Relaxed surfaces of Cu2PAgSe4 (I-4)

Miller indices refer to the conventional cell with roughly a = 5.5 Å, c = 11.3 Å. A slab's termination, or an adsorbate's site, needn't be the most stable one. Unless it was free, the lattice is the bulk crystal's, which may come from another functional.

A (101) slab (6 Ag, 12 Cu, 6 P and 24 Se atoms), relaxed in r2SCAN with the first 20 atoms held:
48
Lattice="6.877 0 0 -2.3514 10.1985 0 0 0 29.3983" pbc="T T F"
Se -0.008 1.71 11.538
Se 2.255 6.809 11.538
Cu 4.614 1.004 12.199
Cu 0 6.103 12.199
Se 3.479 3.018 13.021
Se -1.135 8.118 13.021
Cu 1.176 2.53 13.449
Cu 3.439 7.629 13.449
Se -0.13 4.455 14.012
Se 2.133 9.554 14.012
P 4.614 4.056 14.699
P 0 9.155 14.699
Se 1.361 0.937 15.226
Se 3.624 6.036 15.226
Ag 5.79 0.482 15.949
Ag 1.176 5.582 15.949
Se 4.606 2.714 16.537
Se -0.008 7.813 16.537
Cu 2.351 2.008 17.199
Cu 4.614 7.108 17.199
Se 5.575 2.41 8.007
Se 0.972 7.374 7.996
Cu 6.339 0.339 8.472
Se 4.185 8.311 8.724
Se 1.943 3.437 8.77
Cu 3.584 1.823 9.151
Cu -0.901 6.928 9.266
P -0.052 3.134 9.739
P 2.076 8.138 9.683
Se 1.096 10.1 10.43
Se 5.704 4.99 10.465
Ag -1.487 9.546 10.725
Ag 3.125 4.433 10.811
Se 1.175 3.984 17.986
Se 3.467 9.131 18.047
Cu 5.765 3.45 18.517
Cu 1.187 8.565 18.525
Se 4.431 5.414 18.93
Se 2.215 0.331 18.972
P 0.069 0.062 19.695
P 2.295 4.962 19.707
Se 1.109 6.878 20.212
Se 6.052 1.975 20.352
Ag 3.511 1.93 20.461
Ag -1.519 6.946 20.697
Cu 2.85 8.001 21.111
Se 2.38 3.928 21.585
Se 4.686 9.179 21.705

A (110) slab (6 Ag, 12 Cu, 6 P and 24 Se atoms), relaxed in r2SCAN with the first 24 atoms held:
48
Lattice="7.8896 0 0 0 11.2663 0 0 0 26.2344" pbc="T T F"
Se 0.126 4.336 11.038
Se 4.071 9.969 11.038
Cu 1.972 2.817 11.145
Ag 5.917 2.817 11.145
Ag 1.972 8.45 11.145
Cu 5.917 8.45 11.145
Se 3.818 4.336 11.251
Se 7.763 9.969 11.251
Se 1.866 1.297 12.991
Se 5.811 6.93 12.991
P 0 0 13.117
Cu 3.945 0 13.117
Cu 0 5.633 13.117
P 3.945 5.633 13.117
Se 6.024 1.297 13.244
Se 2.079 6.93 13.244
Se 4.071 4.336 14.983
Se 0.126 9.969 14.983
Ag 1.972 2.817 15.09
Cu 5.917 2.817 15.09
Cu 1.972 8.45 15.09
Ag 5.917 8.45 15.09
Se 7.763 4.336 15.196
Se 3.818 9.969 15.196
Se 7.257 4.449 7.39
Se 4.173 9.937 7.44
Ag 1.283 2.947 7.759
Se 1.921 6.578 8.455
Se 5.859 1.494 8.848
Cu 3.136 8.468 8.886
P 4.191 0.015 9.13
Se 6.058 7.154 9.132
P 7.76 5.626 9.159
Se 2.193 1.257 9.296
Cu 7.801 0.469 9.659
Cu 3.93 6.152 9.662
Cu 0.015 0.519 16.572
Cu 4.034 6.103 16.576
Se 1.752 6.89 16.938
Se 5.776 1.521 17.102
P 7.643 5.649 17.104
P 4.074 11.26 17.076
Cu 0.809 2.835 17.348
Se 5.976 7.127 17.386
Se 2.024 0.945 17.779
Ag 2.662 8.581 18.476
Se 7.661 4.304 18.794
Se 4.578 10.082 18.845

A (101) slab (3 Ag, 6 Cu, 3 P and 12 Se atoms), relaxed in r2SCAN with the first 10 atoms held:
24
Lattice="5.5788 0 0 -2.7894 6.2859 0 0 0 28.7365" pbc="T T F"
Se 1.23 5.585 11.538
Cu 2.789 3.81 12.199
Se 1.409 1.956 13.021
Cu 2.789 0.048 13.449
Se -1.23 4.36 14.012
P 0 2.573 14.699
Se 4.17 0.864 15.226
Ag 2.789 5.097 15.949
Se 1.23 3.11 16.537
Cu 2.789 1.335 17.199
Se 1.058 4.267 7.849
Cu 2.666 5.764 8.386
Se 1.775 0.641 8.719
Cu 2.457 2.884 9.052
P -0.042 5.009 9.721
Se -1.33 3.215 10.41
Ag 0.218 1.054 10.802
Se -1.359 5.757 17.981
Cu 0.1 3.911 18.559
Se 4.395 1.918 18.911
P 0.029 0.109 19.717
Se 1.386 4.801 20.323
Ag 2.402 2.475 20.394
Se 1.057 0.629 21.522

A (211) slab (5 Ag, 10 Cu, 5 P and 20 Se atoms), relaxed in r2SCAN with the first 16 atoms held:
40
Lattice="6.877 0 0 0.0886 10.4657 0 0 0 27.4091" pbc="T T F"
Cu 5.79 5.242 11.463
Se 3.486 5.796 11.803
Cu 4.614 1.506 12.072
Se 2.359 2.347 12.55
Ag 3.527 8.235 12.681
Se 1.079 9.061 12.901
P 2.351 4.499 13.29
Se 0.219 5.273 13.468
Cu 1.176 0.763 13.899
Se 5.749 1.316 14.239
Cu 0.089 7.492 14.508
Se 4.711 8.333 14.986
Ag 5.79 3.756 15.117
Se 3.341 4.581 15.337
P 4.614 0.019 15.726
Se 2.482 0.793 15.904
Se 4.464 1.478 7.456
P 4.603 3.558 8.435
Cu 6.387 0.822 8.478
Se 2.384 4.043 8.487
Cu 3.634 0.255 9.265
Se 1.391 10.133 9.277
Se 6.772 6.889 9.943
Cu 1.898 5.687 10.049
Ag 1.248 2.296 10.055
Se 5.587 3.073 10.516
P 0.131 8.934 10.852
Se 4.859 9.763 11.061
Cu 3.701 6.726 16.521
Se 1.33 7.265 16.581
Cu 2.525 3.003 17.026
Ag 0.915 9.715 17.132
Se 0.147 3.78 17.409
Se 5.455 0.28 17.778
P 0.252 5.962 18.147
Cu 5.08 2.707 18.158
Se 5.089 6.841 18.49
Ag 3.605 4.849 18.982
Se 3.107 2.44 19.25
Se 1.409 6.051 19.953

A (121) slab (5 Ag, 10 Cu, 5 P and 20 Se atoms), relaxed in r2SCAN with the first 16 atoms held:
40
Lattice="6.877 0 0 -0.0886 10.4657 0 0 0 27.1885" pbc="T T F"
Se 1.128 5.857 11.32
Cu 5.701 5.223 11.463
Se 6.781 9.896 11.827
Cu 4.526 8.96 12.072
Se 5.887 2.975 12.263
Ag 3.439 2.23 12.681
Se 4.396 6.646 12.877
P 2.263 5.967 13.29
Se 3.391 10.337 13.756
Cu 1.087 9.703 13.899
Se 2.255 3.91 14.263
Cu 0 2.974 14.508
Se 1.273 7.455 14.698
Ag 5.701 6.71 15.117
Se 6.747 0.66 15.313
P 4.526 10.447 15.726
Se 6.19 7.775 7.738
P 4.105 7.131 8.396
Cu 5.879 9.91 8.395
Se 5.721 1.624 8.954
Se 4.586 5.11 9.331
Cu 3.84 0.401 9.655
Ag 0.682 8.237 9.884
Se 3.303 8.641 10.011
Se 2.182 2.039 10.284
Cu 2.616 4.338 10.304
P 0.016 1.5 10.888
Se 5.648 4.293 16.093
Cu 3.389 3.546 16.389
Se 4.516 8.408 16.715
Cu 1.808 7.205 16.989
Se 3.591 1.319 17.17
Ag 1.093 0.566 17.734
Se 2.046 4.927 17.823
P 6.754 4.272 18.118
Cu 6.325 7.821 18.104
Se 1.468 8.687 18.797
Ag 3.543 6.945 19.038
Se 6.689 2.407 19.161
Se 5.881 5.88 19.457
